Relaxed structures from a DFT study of H on N's site at the perfect basal screw dislocation in GaN (P63mc)

They can include metastable forms and reference structures, such as a clean host or a free molecule. Learned potentials proposed many of the starting structures, and made any amorphous part.

The defect in the dipole's cell (Ga288HN287), relaxed in r2SCAN:
576
Lattice="16.6421 -15.5336 1.5917 16.5744 15.5336 -1.592 0 0 12.7345" pbc="T T T"
N 23.271 7.438 -0.682
Ga 10.361 8.095 -0.649
N 12.203 7.458 -0.488
Ga 21.433 8.089 -0.514
N 21.435 10.042 -0.493
Ga 12.205 10.677 -0.501
N 21.434 4.876 -0.405
Ga 12.219 5.505 -0.427
N 17.736 7.459 -0.41
Ga 15.895 8.094 -0.405
N 15.894 10.045 -0.41
Ga 17.735 10.68 -0.398
Ga 21.411 2.927 -0.25
N 15.906 4.866 -0.32
Ga 17.742 5.509 -0.327
N 17.729 12.63 -0.32
Ga 15.889 13.265 -0.295
N 12.205 2.261 -0.189
Ga 15.896 2.916 -0.152
N 17.729 2.275 -0.143
N 15.933 -0.317 0.13
Ga 17.762 0.329 0.101
N 21.465 -0.32 0.18
Ga 12.241 0.316 0.177
N 3.862 2.273 0.21
Ga 29.767 2.942 0.243
N 17.771 -2.901 0.313
Ga 15.931 -2.267 0.293
Ga 23.26 0.36 0.251
N 12.245 -2.92 0.388
Ga 21.473 -2.274 0.398
N 10.431 -0.327 0.376
N 25.999 2.315 0.441
Ga 10.413 -2.271 0.533
Ga 23.317 -4.841 0.632
N 23.314 -2.882 0.598
Ga 7.61 2.9 0.557
N 7.613 4.849 0.602
N 10.403 -5.501 0.659
Ga 26.054 5.49 0.653
N 27.006 -5.482 0.902
Ga 6.7 -4.851 0.942
N 9.431 7.443 0.929
Ga 24.201 8.083 0.89
N 6.689 -2.896 0.968
Ga 27.023 -2.257 1.028
N 24.217 4.869 0.998
Ga 9.444 5.489 0.951
Ga 24.199 2.928 1.068
N 20.501 7.461 1.092
Ga 13.133 8.088 1.113
N 13.136 10.037 1.095
Ga 20.502 10.678 1.115
N 28.852 -2.909 1.201
Ga 4.852 -2.273 1.178
N 9.393 2.244 1.237
N 13.148 4.86 1.189
Ga 20.503 5.513 1.187
N 14.974 7.454 1.187
Ga 18.66 8.095 1.175
N 18.661 10.045 1.185
Ga 14.973 10.675 1.188
N 27.057 -0.324 1.33
Ga 6.645 0.347 1.32
N 18.666 4.872 1.27
Ga 14.982 5.504 1.258
N 14.974 12.624 1.282
Ga 18.656 13.265 1.282
N 4.837 -0.322 1.395
N 20.476 2.274 1.379
Ga 13.137 2.912 1.392
Ga 18.65 2.921 1.427
N 32.55 -0.32 1.485
Ga 1.158 0.328 1.496
Ga 28.861 0.33 1.477
N 14.971 2.271 1.454
N 15.016 -13.256 1.749
N 18.693 -0.315 1.717
Ga 15.002 0.322 1.704
Ga 20.518 0.337 1.727
Ga 18.682 -12.612 1.759
N 13.178 -0.324 1.783
N 28.819 2.277 1.811
Ga 4.795 2.922 1.841
N 18.699 -10.661 1.915
Ga 15.024 -10.021 1.934
N 15.009 -2.908 1.901
Ga 18.696 -2.266 1.895
N 13.188 -10.654 2.013
Ga 20.536 -10.022 1.995
N 15.012 -8.074 1.997
Ga 18.697 -7.438 2.005
N 18.7 -5.488 1.992
Ga 15.009 -4.857 1.993
N 20.534 -2.902 1.988
Ga 13.171 -2.273 1.953
N 24.31 -0.298 2.005
Ga 9.446 0.316 1.959
N 6.591 2.239 2.022
Ga 26.995 2.932 2.017
N 20.536 -8.073 2.085
Ga 13.17 -7.445 2.07
N 13.172 -5.497 2.079
Ga 20.541 -4.855 2.057
N 9.466 -8.091 2.248
N 24.24 -5.497 2.246
N 9.462 -2.908 2.168
Ga 24.253 -2.25 2.206
N 26.999 4.868 2.214
Ga 6.663 5.482 2.183
Ga 24.235 -7.451 2.285
Ga 9.471 -4.859 2.264
N 7.632 -5.495 2.512
Ga 26.077 -4.858 2.489
Ga 7.639 -2.259 2.549
N 23.267 7.45 2.507
Ga 10.365 8.075 2.537
N 26.07 -2.91 2.571
N 10.39 4.845 2.584
Ga 23.269 5.499 2.598
N 12.207 7.446 2.698
Ga 21.429 8.094 2.671
N 21.432 10.046 2.692
Ga 12.208 10.663 2.684
N 3.919 -2.903 2.769
Ga 29.78 -2.271 2.824
N 7.687 -0.315 2.76
N 23.2 2.252 2.763
Ga 10.379 2.903 2.825
N 21.428 4.878 2.78
Ga 12.22 5.497 2.758
N 17.738 7.458 2.774
Ga 15.897 8.09 2.78
N 15.899 10.04 2.778
Ga 17.737 10.679 2.787
Ga 26.052 0.323 2.897
Ga 21.401 2.928 2.937
N 15.906 4.865 2.864
Ga 17.742 5.508 2.857
N 17.733 12.629 2.866
Ga 15.895 13.265 2.892
N 29.799 -0.323 3.033
Ga 3.905 0.336 3.039
N 12.206 2.26 2.994
N 17.727 2.275 3.041
Ga 15.895 2.915 3.032
N 2.082 -0.318 3.061
Ga 31.619 0.324 3.093
N 17.765 -13.259 3.333
N 15.931 -0.318 3.313
Ga 17.759 0.328 3.284
Ga 15.938 -12.613 3.354
N 21.447 -0.32 3.368
Ga 12.242 0.315 3.361
Ga 23.25 0.352 3.441
N 3.864 2.271 3.395
Ga 29.751 2.915 3.413
N 15.943 -10.665 3.512
Ga 17.778 -10.024 3.515
N 17.768 -2.903 3.494
Ga 15.93 -2.267 3.476
N 21.462 -10.662 3.589
Ga 12.257 -10.022 3.628
N 17.773 -8.075 3.591
Ga 15.934 -7.439 3.589
N 15.934 -5.49 3.586
Ga 17.773 -4.853 3.575
N 12.246 -2.919 3.573
Ga 21.461 -2.274 3.581
N 10.431 -0.327 3.559
N 26.002 2.25 3.587
N 12.242 -8.076 3.672
Ga 21.465 -7.447 3.692
N 21.467 -5.494 3.666
Ga 12.244 -4.866 3.677
Ga 10.413 -2.271 3.717
Ga 7.609 2.895 3.74
Ga 10.398 -7.449 3.826
N 10.403 -5.498 3.844
Ga 23.306 -4.855 3.814
N 23.294 -2.899 3.776
N 7.611 4.843 3.785
Ga 26.05 5.496 3.842
N 23.3 -8.099 3.854
N 27.013 -5.509 4.089
Ga 6.699 -4.85 4.126
Ga 9.442 5.478 4.135
N 9.428 7.427 4.111
Ga 24.201 8.088 4.078
N 6.688 -2.895 4.152
Ga 27.022 -2.278 4.21
Ga 24.214 2.906 4.236
N 24.219 4.856 4.177
N 20.499 7.462 4.278
Ga 13.135 8.082 4.298
N 13.139 10.029 4.28
Ga 20.501 10.679 4.301
N 28.854 -2.923 4.383
Ga 4.851 -2.274 4.364
N 27.048 -0.338 4.427
N 9.393 2.243 4.421
N 13.149 4.856 4.374
Ga 14.984 5.501 4.443
Ga 20.5 5.513 4.373
N 14.977 7.452 4.372
Ga 18.659 8.095 4.361
N 18.66 10.046 4.372
Ga 14.973 10.673 4.372
Ga 6.644 0.345 4.507
N 18.664 4.872 4.456
N 14.973 12.622 4.465
Ga 18.652 13.266 4.469
N 4.837 -0.323 4.583
Ga 28.852 0.311 4.636
N 14.972 2.27 4.64
N 20.47 2.274 4.565
Ga 13.138 2.909 4.576
Ga 18.647 2.921 4.613
N 32.543 -0.319 4.664
Ga 1.152 0.328 4.678
N 15.009 -13.261 4.928
Ga 18.684 -12.613 4.946
N 18.683 -0.317 4.902
Ga 15.003 0.321 4.889
Ga 20.507 0.336 4.912
N 13.179 -0.324 4.968
N 28.813 2.258 4.988
Ga 4.795 2.92 5.027
N 18.698 -10.663 5.101
Ga 15.019 -10.028 5.118
N 15.01 -2.909 5.086
Ga 13.171 -2.273 5.137
Ga 18.688 -2.267 5.078
Ga 9.446 0.315 5.143
N 13.184 -10.672 5.192
Ga 20.536 -10.026 5.18
N 15.01 -8.078 5.182
Ga 18.695 -7.44 5.19
N 18.694 -5.491 5.176
Ga 15.01 -4.858 5.178
Ga 20.534 -4.86 5.24
N 20.522 -2.908 5.169
N 24.291 -0.322 5.165
N 6.591 2.238 5.208
Ga 26.987 2.905 5.181
N 20.533 -8.078 5.269
Ga 13.17 -7.445 5.256
N 13.172 -5.497 5.264
N 9.463 -8.087 5.433
N 24.235 -5.514 5.425
Ga 9.471 -4.859 5.449
N 9.463 -2.908 5.352
Ga 24.241 -2.272 5.377
N 26.996 4.848 5.39
Ga 6.662 5.477 5.368
Ga 24.233 -7.466 5.467
N 7.632 -5.492 5.697
Ga 26.073 -4.881 5.666
N 26.057 -2.937 5.73
Ga 7.639 -2.26 5.734
N 23.268 7.443 5.69
Ga 10.367 8.057 5.715
N 10.39 4.845 5.771
Ga 23.272 5.49 5.779
N 7.689 -0.316 5.945
N 23.2 2.234 5.936
Ga 12.223 5.493 5.943
N 12.211 7.441 5.884
Ga 21.431 8.091 5.856
N 21.433 10.044 5.876
Ga 12.205 10.656 5.866
N 3.917 -2.902 5.956
Ga 29.778 -2.277 6.008
Ga 26.041 0.309 6.005
Ga 10.379 2.902 6.011
N 21.43 4.874 5.962
Ga 17.742 5.508 6.042
N 17.736 7.459 5.96
Ga 15.895 8.093 5.966
N 15.893 10.044 5.967
Ga 17.732 10.68 5.973
Ga 21.406 2.923 6.118
N 15.906 4.864 6.05
N 17.723 12.632 6.053
Ga 15.882 13.266 6.079
N 2.071 -0.318 6.248
N 29.793 -0.329 6.21
Ga 3.898 0.335 6.225
N 12.207 2.26 6.179
N 17.729 2.274 6.228
Ga 15.896 2.915 6.218
Ga 31.608 0.324 6.269
N 17.761 -13.26 6.516
Ga 15.93 -12.617 6.534
N 15.931 -0.318 6.499
N 21.436 -0.327 6.547
Ga 12.243 0.315 6.545
Ga 17.76 0.327 6.472
Ga 23.248 0.328 6.613
N 3.861 2.271 6.58
Ga 29.739 2.907 6.589
N 15.94 -10.668 6.696
Ga 17.776 -10.026 6.7
N 17.77 -2.903 6.682
Ga 15.931 -2.268 6.662
N 10.432 -0.327 6.744
N 21.461 -10.664 6.774
Ga 12.253 -10.036 6.807
N 17.773 -8.076 6.777
Ga 15.932 -7.442 6.773
N 15.934 -5.493 6.771
N 21.456 -5.501 6.848
Ga 17.773 -4.854 6.761
N 12.246 -2.92 6.757
Ga 21.45 -2.279 6.759
N 25.999 2.228 6.751
N 12.24 -8.086 6.854
Ga 21.461 -7.452 6.875
Ga 12.243 -4.867 6.861
N 23.272 -2.925 6.939
Ga 10.413 -2.271 6.901
Ga 7.61 2.898 6.927
N 23.297 -8.106 7.037
Ga 10.398 -7.456 7.013
N 10.403 -5.503 7.029
Ga 23.297 -4.875 6.991
N 7.612 4.847 6.973
Ga 26.054 5.467 7.029
N 27.018 -5.536 7.259
Ga 6.699 -4.851 7.312
N 6.688 -2.896 7.337
Ga 9.443 5.483 7.322
N 9.428 7.435 7.301
Ga 24.204 8.077 7.261
Ga 27.01 -2.321 7.353
Ga 24.222 2.888 7.401
N 24.219 4.841 7.356
Ga 4.851 -2.274 7.548
N 27.046 -0.379 7.507
N 20.501 7.459 7.461
Ga 13.129 8.09 7.487
Ga 18.661 8.095 7.545
N 13.126 10.041 7.474
Ga 20.502 10.677 7.484
N 28.851 -2.932 7.563
N 9.393 2.244 7.606
N 13.149 4.856 7.56
N 18.668 4.871 7.64
Ga 14.982 5.504 7.628
Ga 20.506 5.51 7.557
N 14.971 7.455 7.556
N 18.661 10.046 7.555
Ga 14.961 10.682 7.558
Ga 6.644 0.346 7.689
N 14.948 12.638 7.653
Ga 18.653 13.267 7.651
N 4.836 -0.323 7.765
Ga 28.821 0.309 7.8
N 14.972 2.27 7.824
N 20.48 2.273 7.753
Ga 13.138 2.91 7.761
Ga 18.654 2.921 7.798
N 32.516 -0.317 7.856
Ga 1.137 0.327 7.865
N 15.003 -13.262 8.109
Ga 18.682 -12.614 8.129
N 18.691 -0.316 8.09
Ga 15.003 0.321 8.074
Ga 20.517 0.336 8.098
N 13.178 -0.324 8.152
N 28.81 2.251 8.169
Ga 4.795 2.922 8.21
N 18.699 -10.664 8.285
Ga 15.013 -10.032 8.301
N 15.009 -2.91 8.27
Ga 13.171 -2.273 8.321
Ga 18.694 -2.267 8.266
N 24.262 -0.365 8.313
Ga 9.446 0.316 8.326
N 13.179 -10.679 8.374
Ga 20.536 -10.025 8.366
N 15.008 -8.082 8.366
Ga 13.166 -7.452 8.439
Ga 18.696 -7.439 8.374
N 13.171 -5.502 8.447
N 18.698 -5.488 8.362
Ga 15.009 -4.859 8.361
Ga 20.539 -4.856 8.428
N 20.533 -2.902 8.365
N 6.591 2.239 8.392
Ga 26.961 2.82 8.385
N 20.534 -8.076 8.458
N 9.462 -2.909 8.535
Ga 24.217 -2.31 8.533
N 9.466 -8.107 8.618
N 24.213 -5.526 8.611
Ga 9.471 -4.86 8.632
N 26.986 4.8 8.581
Ga 6.663 5.484 8.556
Ga 24.224 -7.471 8.653
Ga 26.061 -4.923 8.827
N 26.012 -3.021 8.836
N 7.634 -5.499 8.881
Ga 7.639 -2.259 8.917
N 23.271 7.433 8.874
Ga 10.363 8.079 8.908
N 10.389 4.847 8.956
Ga 23.282 5.475 8.963
Ga 21.435 8.087 9.038
Ga 12.176 10.703 9.045
N 3.916 -2.903 9.139
N 7.688 -0.315 9.128
N 23.228 2.244 9.118
N 21.437 4.872 9.147
Ga 12.22 5.499 9.126
N 12.203 7.448 9.067
N 17.735 7.459 9.142
Ga 15.895 8.096 9.147
N 15.893 10.047 9.144
N 21.435 10.041 9.058
Ga 29.742 -2.264 9.199
Ga 26.074 -0.029 9.21
Ga 10.379 2.904 9.195
N 15.906 4.866 9.233
Ga 17.742 5.509 9.225
Ga 17.733 10.681 9.154
N 17.724 12.633 9.233
Ga 21.422 2.923 9.303
Ga 15.884 13.27 9.258
N 2.073 -0.317 9.426
N 29.713 -0.301 9.433
Ga 3.899 0.337 9.405
N 12.206 2.26 9.363
N 17.729 2.275 9.41
Ga 15.896 2.916 9.401
Ga 31.583 0.329 9.461
N 17.757 -13.261 9.698
Ga 15.929 -12.617 9.712
N 15.932 -0.318 9.683
N 21.468 -0.314 9.743
Ga 12.242 0.316 9.729
Ga 17.761 0.329 9.655
Ga 15.931 -2.268 9.846
Ga 23.283 0.355 9.757
N 3.86 2.272 9.763
Ga 29.752 2.936 9.751
N 15.94 -10.668 9.878
Ga 17.775 -10.025 9.881
Ga 17.774 -4.853 9.944
N 12.245 -2.921 9.94
N 17.77 -2.902 9.867
N 10.431 -0.327 9.927
N 21.463 -10.661 9.959
Ga 12.236 -10.047 9.985
N 12.234 -8.093 10.036
N 17.772 -8.075 9.96
Ga 15.933 -7.441 9.954
N 15.935 -5.491 9.954
N 21.471 -5.488 10.037
Ga 12.243 -4.868 10.044
Ga 21.471 -2.268 9.954
N 26.05 2.114 9.998
Ga 21.467 -7.441 10.062
Ga 10.413 -2.271 10.085
Ga 7.611 2.899 10.11
N 23.301 -8.097 10.233
Ga 10.397 -7.455 10.192
N 10.403 -5.503 10.21
Ga 23.313 -4.846 10.188
N 23.308 -2.883 10.165
N 7.614 4.848 10.156
Ga 26.056 5.477 10.202
Ga 26.906 -2.156 10.41
Ga 24.204 8.08 10.441
N 27.001 -5.507 10.454
Ga 6.7 -4.852 10.493
N 6.688 -2.897 10.519
N 24.233 4.823 10.543
Ga 9.444 5.489 10.506
N 9.43 7.441 10.486
Ga 24.26 2.858 10.602
N 20.501 7.459 10.643
N 13.123 10.053 10.638
N 28.777 -2.868 10.741
Ga 4.852 -2.273 10.73
N 13.148 4.86 10.743
Ga 20.505 5.51 10.738
N 14.969 7.46 10.737
Ga 13.128 8.1 10.661
Ga 18.661 8.095 10.727
N 18.661 10.045 10.736
Ga 14.965 10.681 10.735
Ga 20.503 10.677 10.666
N 9.393 2.244 10.79
N 18.667 4.872 10.822
Ga 14.981 5.507 10.81
N 14.956 12.632 10.828
Ga 18.654 13.267 10.832
N 4.837 -0.322 10.946
Ga 6.644 0.347 10.871
N 20.481 2.276 10.931
Ga 13.137 2.913 10.944
N 32.527 -0.312 11.026
Ga 1.145 0.33 11.041
N 14.971 2.271 11.006
Ga 18.654 2.922 10.978
Ga 28.928 0.411 11.091
N 15.002 -13.258 11.29
Ga 18.68 -12.612 11.311
N 13.178 -0.324 11.335
N 18.696 -0.314 11.27
Ga 15.002 0.322 11.256
Ga 20.521 0.341 11.279
Ga 18.697 -2.265 11.448
N 28.86 2.331 11.362
Ga 4.796 2.925 11.392
N 13.184 -10.659 11.549
N 18.699 -10.662 11.467
Ga 15.018 -10.023 11.48
Ga 20.536 -10.021 11.548
N 15.01 -8.075 11.548
N 18.7 -5.487 11.544
Ga 15.009 -4.859 11.543
N 15.009 -2.91 11.453
N 20.535 -2.899 11.545
Ga 13.171 -2.273 11.504
H 27.316 0.206 11.534
Ga 9.446 0.316 11.51
Ga 27.003 2.9 11.538
N 20.535 -8.072 11.639
Ga 13.166 -7.451 11.618
Ga 18.696 -7.437 11.557
N 13.171 -5.502 11.629
Ga 20.541 -4.852 11.61
N 24.411 -0.276 11.592
N 6.591 2.239 11.574
N 9.462 -2.909 11.718
Ga 6.665 5.49 11.734
N 9.466 -8.1 11.799
Ga 24.241 -7.44 11.838
N 24.254 -5.48 11.799
Ga 9.471 -4.859 11.814
Ga 24.279 -2.23 11.76
N 27.002 4.847 11.759
Ga 26.093 -4.813 12.02
N 7.634 -5.497 12.063
N 26.107 -2.842 12.081
Ga 7.639 -2.259 12.1
N 10.39 4.849 12.137
Ga 23.278 5.482 12.137
N 3.918 -2.904 12.32
N 7.687 -0.315 12.311
N 23.214 2.248 12.317
Ga 29.753 -2.266 12.36
Ga 10.379 2.906 12.378
N 2.076 -0.316 12.606
N 29.813 -0.317 12.612
Ga 3.901 0.337 12.587
Ga 26.018 0.433 12.616
Ga 31.635 0.33 12.654
N 17.757 -13.258 12.881
Ga 15.928 -12.612 12.898
N 15.938 -10.664 13.06
N 21.465 -10.658 13.14
Ga 17.776 -10.023 13.064
N 17.773 -8.074 13.142
Ga 15.933 -7.438 13.138
N 15.935 -5.489 13.137
Ga 17.774 -4.852 13.126
Ga 12.257 -10.033 13.172
N 12.241 -8.083 13.221
Ga 21.469 -7.44 13.243
N 21.476 -5.486 13.217
Ga 12.243 -4.867 13.226
N 23.305 -8.089 13.406
Ga 10.399 -7.453 13.374
